Relaxed structures from a DFT study of Ge on Zr's site next to interstitial O in ZrO2 (P21/c)

They can include metastable forms and reference structures, such as a clean host or a free molecule. Learned potentials proposed many of the starting structures, and made any amorphous part.

A periodic cell (GeO97Zr47, charge +1, net moment 1 μB), relaxed in r2SCAN:
145
Lattice="-4.2817 -10.4501 -5.2588 4.2817 -10.4501 5.2588 -11.1779 5.2251 5.2588" pbc="T T T"
Ge -3.449 -10.634 -3.356
O -4.835 -9.311 -2.905
O -4.49 -6.644 -2.538
O -4.466 -11.868 -2.441
O -2.63 -14.806 -1.809
O -7.767 -9.549 -1.823
O -2.643 -4.385 -1.776
O -2.74 -9.831 -1.745
Zr -6.095 -10.677 -1.498
Zr -6.036 -5.477 -1.538
Zr -3.758 -8.112 -1.187
Zr -8.975 -8.045 -1.096
Zr -3.804 -13.345 -1.029
O -2.039 -7.035 -0.902
O -2.114 -17.366 -0.789
O -2.063 -12.253 -0.766
O -7.258 -12.177 -0.776
O -7.252 -6.958 -0.799
O -12.416 -6.913 -0.761
O -0.307 -19.42 -0.344
O -5.384 -9.169 -0.181
O -5.394 -14.435 -0.09
O -0.231 -14.411 -0.109
O -10.553 -9.162 -0.114
O -0.25 -9.195 -0.112
O -5.391 -3.959 -0.126
O -10.563 -3.927 -0.091
O -0.23 -3.902 -0.108
O -4.931 -11.731 0.147
O -10.076 -6.481 0.127
O -4.893 -6.509 0.088
O 0.207 -1.061 0.331
O -8.202 -8.738 0.812
O -3.062 -8.719 0.777
O -8.234 -3.472 0.828
O -3.075 -3.487 0.81
O -3.058 -13.969 0.86
O -13.631 -4.048 0.87
Zr -1.29 -18.127 1.063
Zr -6.492 -12.86 1.127
Zr -1.325 -12.863 1.132
Zr -11.654 -7.626 1.108
Zr -6.472 -7.621 1.084
Zr -1.345 -7.627 1.093
Zr -6.487 -2.39 1.101
Zr -1.369 -2.401 1.121
Zr -11.504 -2.305 1.151
Zr 0.933 -15.455 1.518
Zr -9.403 -10.222 1.52
Zr -4.243 -10.234 1.514
Zr 0.906 -10.23 1.538
Zr -9.404 -5.004 1.527
Zr -4.263 -5.016 1.504
Zr 0.887 -5.007 1.535
Zr -4.251 0.221 1.523
Zr -4.239 -15.502 1.555
O -13.564 -2.949 1.628
O -2.52 -16.595 1.826
O -2.522 -11.332 1.819
O -7.687 -6.112 1.811
O -2.524 -6.103 1.783
O -7.665 -0.852 1.809
O -7.719 -11.383 1.875
O -12.953 -6.202 1.91
O -2.548 -0.918 1.867
O -0.649 -14.357 2.518
O -5.822 -14.345 2.533
O -10.974 -9.11 2.512
O -5.837 -9.129 2.493
O -0.683 -9.104 2.51
O -11.019 -3.874 2.519
O -5.834 -3.888 2.493
O -0.684 -3.894 2.53
O -5.816 1.346 2.514
O -10.522 -11.789 2.71
O -10.55 -6.567 2.742
O -5.354 -6.576 2.734
O -0.205 -6.572 2.745
O -10.448 -1.328 2.748
O -5.349 -1.346 2.743
O -5.361 -17.019 2.76
O -5.362 -11.804 2.762
O -0.189 -11.799 2.753
O -8.655 -14.76 3.435
O -3.499 -9.567 3.429
O 1.641 -9.565 3.435
O -8.676 -4.36 3.445
O -3.498 -4.345 3.42
O -8.627 0.934 3.435
O -3.492 -14.823 3.465
O -8.666 -9.6 3.469
Zr -6.939 -15.872 3.741
Zr -12.09 -10.662 3.741
Zr -1.771 -10.665 3.732
Zr -6.932 -5.45 3.724
Zr -1.783 -5.449 3.726
Zr -12.068 -0.18 3.737
Zr -6.914 -0.213 3.724
Zr -6.942 -10.693 3.751
Zr -12.06 -5.49 3.792
Zr -9.895 -13.241 4.023
Zr -4.666 -13.296 4.147
Zr -4.698 -8.064 4.142
Zr -4.691 -2.845 4.141
Zr 0.472 -13.282 4.161
Zr -9.837 -8.061 4.163
Zr 0.46 -8.048 4.16
Zr -9.849 -2.839 4.162
Zr -9.817 2.408 4.172
O -2.95 -12.193 4.438
O -8.119 -6.963 4.446
O -2.976 -6.95 4.445
O -8.126 -1.723 4.424
O 2.243 -12.193 4.455
O -8.131 -12.249 4.557
O -6.271 -9.175 5.14
O -1.109 -9.181 5.144
O -6.265 -3.952 5.101
O -10.89 -11.701 5.361
O -5.748 -11.686 5.376
O -0.621 -11.719 5.374
O -10.927 -6.501 5.389
O -5.797 -6.496 5.387
O -0.638 -6.512 5.383
O -5.789 -1.253 5.361
O -10.953 -1.248 5.37
O 1.248 -8.752 6.056
O -9.113 -8.666 6.099
O -3.928 -8.705 6.052
O -9.104 -3.478 6.059
O -3.932 -3.516 6.054
O -9.084 1.721 6.071
Zr -7.378 -2.379 6.32
Zr -7.371 -7.596 6.388
Zr -2.208 -7.612 6.363
Zr -5.1 -10.183 6.785
Zr -5.121 -5.009 6.768
O -8.41 -11.153 7.041
O -8.533 -6.071 7.085
O -3.409 -6.121 7.107
O -8.562 -0.878 7.078
O -6.683 -3.874 7.681
O -6.674 -9.073 7.791
O -6.229 -6.538 8.079
Zr -7.794 -5.386 9.031

A periodic cell (GeO97Zr47), relaxed in r2SCAN:
145
Lattice="-4.2817 -10.4501 -5.2588 4.2817 -10.4501 5.2588 -11.1779 5.2251 5.2588" pbc="T T T"
O -4.021 -10.894 -4.916
Ge -3.138 -10.057 -3.444
O -4.741 -9.156 -2.868
O -4.494 -6.568 -2.503
O -4.509 -11.795 -2.421
O -2.587 -14.71 -1.89
O -7.732 -9.501 -1.853
O -2.57 -9.548 -1.777
O -2.59 -4.309 -1.824
Zr -6.041 -10.678 -1.515
Zr -6.06 -5.432 -1.528
Zr -3.81 -13.272 -1.103
Zr -8.965 -8.049 -1.101
Zr -3.825 -8.011 -1.093
O -2.09 -12.156 -0.777
O -7.252 -12.149 -0.777
O -12.403 -6.974 -0.819
O -7.26 -6.918 -0.778
O -2.105 -6.941 -0.791
O -2.198 -17.256 -0.749
O -0.45 -19.296 -0.401
O -5.384 -9.152 -0.167
O -5.384 -14.395 -0.117
O -0.24 -14.367 -0.124
O -10.526 -9.178 -0.128
O -0.243 -9.191 -0.107
O -10.563 -3.958 -0.105
O -0.195 -4.045 -0.144
O -5.354 -3.937 -0.133
O -10.093 -6.499 0.133
O -4.914 -6.486 0.12
O -4.923 -11.707 0.163
O -3.045 -13.955 0.81
O -8.194 -8.741 0.8
O -3.068 -8.715 0.807
O -8.205 -3.515 0.8
O -3.04 -3.498 0.805
O -13.495 -3.518 0.87
Zr -1.306 -18.055 1.069
Zr -6.488 -12.84 1.12
Zr -1.336 -12.844 1.116
Zr -11.702 -7.619 1.081
Zr -6.495 -7.612 1.106
Zr -1.345 -7.613 1.122
Zr -11.675 -2.406 1.123
Zr -6.472 -2.398 1.087
Zr -1.356 -2.368 1.183
Zr -4.245 -15.456 1.533
Zr 0.902 -15.431 1.524
Zr -9.411 -10.223 1.522
Zr -4.245 -10.225 1.531
Zr 0.882 -10.215 1.518
Zr -9.412 -5.005 1.52
Zr -4.25 -4.996 1.521
Zr 0.907 -5.014 1.506
Zr -4.241 0.247 1.527
O -2.52 -11.327 1.835
O -7.702 -6.127 1.835
O -2.542 -6.111 1.831
O -7.663 -0.906 1.797
O -2.541 -16.563 1.852
O -7.706 -11.363 1.854
O -12.922 -6.053 1.854
O -2.565 -0.895 1.874
O -5.828 -14.335 2.521
O -0.652 -14.32 2.518
O -10.973 -9.102 2.495
O -5.826 -9.112 2.494
O -0.702 -9.097 2.512
O -10.994 -3.892 2.518
O -5.825 -3.884 2.495
O -0.672 -3.898 2.51
O -5.819 1.341 2.511
O -10.519 -11.791 2.742
O -10.549 -6.575 2.742
O -10.509 -1.359 2.735
O -5.337 -1.343 2.746
O -5.358 -17.015 2.758
O -5.359 -11.793 2.769
O -0.175 -11.781 2.759
O -5.358 -6.563 2.753
O -0.214 -6.556 2.754
O -8.65 -14.777 3.436
O -3.492 -14.775 3.436
O -8.65 -9.567 3.436
O -3.498 -9.567 3.446
O 1.614 -9.518 3.399
O -8.659 -4.351 3.429
O -3.484 -4.317 3.421
O -8.607 0.837 3.363
Zr -6.941 -15.895 3.742
Zr -12.093 -10.652 3.73
Zr -6.943 -10.689 3.745
Zr -1.765 -10.666 3.741
Zr -6.932 -5.447 3.735
Zr -1.778 -5.434 3.739
Zr -12.071 -0.24 3.736
Zr -6.897 -0.233 3.722
Zr -12.022 -5.471 3.782
Zr -9.877 -13.279 4.131
Zr -9.836 -8.065 4.148
Zr -9.798 2.295 4.066
Zr -4.693 -13.286 4.161
Zr 0.525 -13.257 4.166
Zr -4.695 -8.062 4.151
Zr 0.449 -8.014 4.172
Zr -9.838 -2.835 4.154
Zr -4.681 -2.831 4.151
O -2.962 -12.18 4.446
O -8.118 -1.726 4.441
O -8.147 -12.182 4.508
O 2.3 -12.131 4.514
O -8.123 -6.949 4.464
O -2.983 -6.938 4.459
O -6.261 -9.194 5.123
O -1.111 -9.163 5.144
O -6.247 -3.958 5.107
O -5.806 -11.749 5.384
O -0.614 -11.704 5.374
O -10.944 -11.643 5.375
O -10.92 -6.499 5.387
O -5.798 -6.505 5.402
O -0.661 -6.485 5.39
O -10.934 -1.323 5.382
O -5.785 -1.269 5.374
O -10.644 3.382 5.693
O 1.243 -8.723 6.048
O -9.071 -3.518 6.04
O -8.953 1.545 5.958
O -9.075 -8.722 6.062
O -3.934 -8.727 6.056
O -3.918 -3.515 6.052
Zr -7.366 -2.387 6.345
Zr -7.372 -7.6 6.388
Zr -2.218 -7.617 6.367
Zr -5.11 -10.26 6.741
Zr -5.111 -5.008 6.775
O -8.575 -11.352 7.096
O -8.565 -6.088 7.088
O -3.412 -6.126 7.099
O -8.588 -0.952 7.121
O -6.679 -9.133 7.73
O -6.67 -3.894 7.689
O -6.25 -6.567 8.084
Zr -7.833 -5.305 8.967

A periodic cell (GeO97Zr47, charge -2), relaxed in r2SCAN:
145
Lattice="-4.2817 -10.4501 -5.2588 4.2817 -10.4501 5.2588 -11.1779 5.2251 5.2588" pbc="T T T"
Ge -3.299 -10.254 -3.924
O -4.57 -9.344 -2.973
O -4.551 -11.922 -2.455
O -4.492 -6.68 -2.528
O -1.984 -8.65 -2.345
O -7.714 -9.511 -1.858
O -2.641 -14.838 -1.795
O -2.6 -4.287 -1.837
Zr -5.977 -10.687 -1.527
Zr -1.202 -10.464 -1.461
Zr -6.03 -5.477 -1.533
Zr -3.785 -13.285 -1.083
Zr -8.955 -8.056 -1.086
Zr -3.567 -8.123 -1.116
O -1.967 -12.373 -0.865
O -2.112 -17.364 -0.781
O -7.257 -12.109 -0.773
O -7.274 -6.922 -0.789
O -12.451 -6.853 -0.725
O -3.028 -10.092 -0.648
O -2.122 -6.734 -0.631
O -0.364 -19.46 -0.357
O -5.404 -9.103 -0.244
O -5.377 -14.402 -0.085
O -0.217 -14.414 -0.117
O -10.581 -9.135 -0.094
O -0.266 -9.081 -0.074
O -10.578 -3.979 -0.086
O -5.365 -3.926 -0.14
O -0.212 -3.85 -0.126
O -10.079 -6.506 0.137
O -4.92 -6.438 0.1
O -4.951 -11.737 0.156
O -13.466 -3.796 0.524
O -8.184 -8.754 0.789
O -8.194 -3.515 0.812
O -3.047 -3.454 0.825
O -3.055 -13.937 0.859
Zr -1.261 -18.105 1.062
Zr -1.307 -12.864 1.086
Zr -6.478 -12.823 1.136
O -3.169 -8.379 1.056
Zr -6.414 -7.64 1.07
Zr -6.487 -2.393 1.095
Zr -1.324 -2.364 1.15
Zr -11.674 -7.554 1.152
Zr -1.321 -7.524 1.189
Zr -11.9 -2.577 1.289
Zr -4.102 -10.176 1.367
Zr 0.914 -15.447 1.521
Zr -9.405 -10.194 1.542
Zr 0.869 -10.208 1.51
Zr -9.375 -5.03 1.542
Zr -4.231 -4.997 1.509
Zr 0.912 -4.975 1.541
Zr -4.234 0.233 1.543
Zr -4.223 -15.464 1.561
O -2.513 -16.586 1.82
O -2.466 -11.33 1.806
O -7.668 -6.162 1.844
O -7.697 -0.889 1.838
O -2.539 -0.885 1.843
O -7.752 -11.398 1.897
O -13.081 -5.989 1.927
O -2.465 -5.97 1.88
O -5.797 -9.139 2.449
O -0.654 -14.36 2.505
O -5.827 -14.346 2.532
O -11.001 -9.085 2.51
O -0.694 -9.094 2.539
O -10.82 -3.919 2.535
O -5.801 -3.88 2.482
O -0.667 -3.92 2.517
O -5.822 1.34 2.53
O -10.534 -11.774 2.71
O -5.308 -6.577 2.731
O -10.626 -6.543 2.728
O -5.353 -1.325 2.744
O -5.369 -17.023 2.769
O -5.382 -11.816 2.78
O -0.171 -11.797 2.763
O -0.18 -6.562 2.79
O -10.547 -1.352 2.803
O -8.603 -14.741 3.298
O -8.676 -9.551 3.449
O -3.481 -9.617 3.42
O 1.626 -9.549 3.413
O -8.647 0.928 3.442
O -3.496 -14.806 3.462
O -8.574 -4.331 3.454
O -3.493 -4.315 3.461
Zr -6.922 -15.871 3.732
Zr -12.081 -10.665 3.74
Zr -1.766 -10.681 3.741
Zr -6.898 -5.466 3.715
Zr -6.921 -0.198 3.731
Zr -6.958 -10.734 3.776
Zr -1.772 -5.416 3.778
Zr -12.057 -0.174 3.766
Zr -9.864 -13.295 4.03
Zr -4.673 -8.119 4.099
Zr -9.893 -7.995 4.137
Zr -9.83 -2.844 4.149
Zr -4.665 -2.809 4.142
Zr -9.809 2.416 4.138
Zr -4.725 -13.282 4.193
Zr 0.493 -13.265 4.162
Zr 0.464 -8.048 4.184
O -2.963 -6.975 4.442
O -8.138 -6.946 4.445
O -8.12 -1.704 4.44
O -2.97 -12.186 4.456
O 2.245 -12.152 4.474
O -8.176 -12.215 4.564
O -6.273 -9.198 5.108
O -6.234 -3.941 5.094
O -1.096 -9.184 5.163
O -5.819 -11.756 5.418
O -10.916 -11.704 5.363
O -0.626 -11.708 5.384
O -5.793 -6.515 5.359
O -0.645 -6.505 5.412
O -10.946 -6.441 5.394
O -10.908 -1.198 5.409
O -5.787 -1.233 5.362
O -10.932 4.193 5.468
O -3.936 -8.777 6.034
O -3.901 -3.512 6.02
O -9.1 -8.698 6.064
O 1.271 -8.744 6.06
O -9.079 -3.487 6.058
O -9.1 1.794 6.102
Zr -7.364 -2.369 6.323
Zr -7.377 -7.607 6.351
Zr -2.232 -7.638 6.36
Zr -5.104 -5.002 6.723
Zr -5.17 -10.28 6.757
O -8.569 -11.319 7.121
O -3.426 -6.167 7.092
O -8.559 -6.084 7.058
O -8.554 -0.869 7.075
O -6.69 -9.101 7.745
O -6.676 -3.887 7.66
O -6.234 -6.559 8.028
Zr -7.826 -5.387 8.962
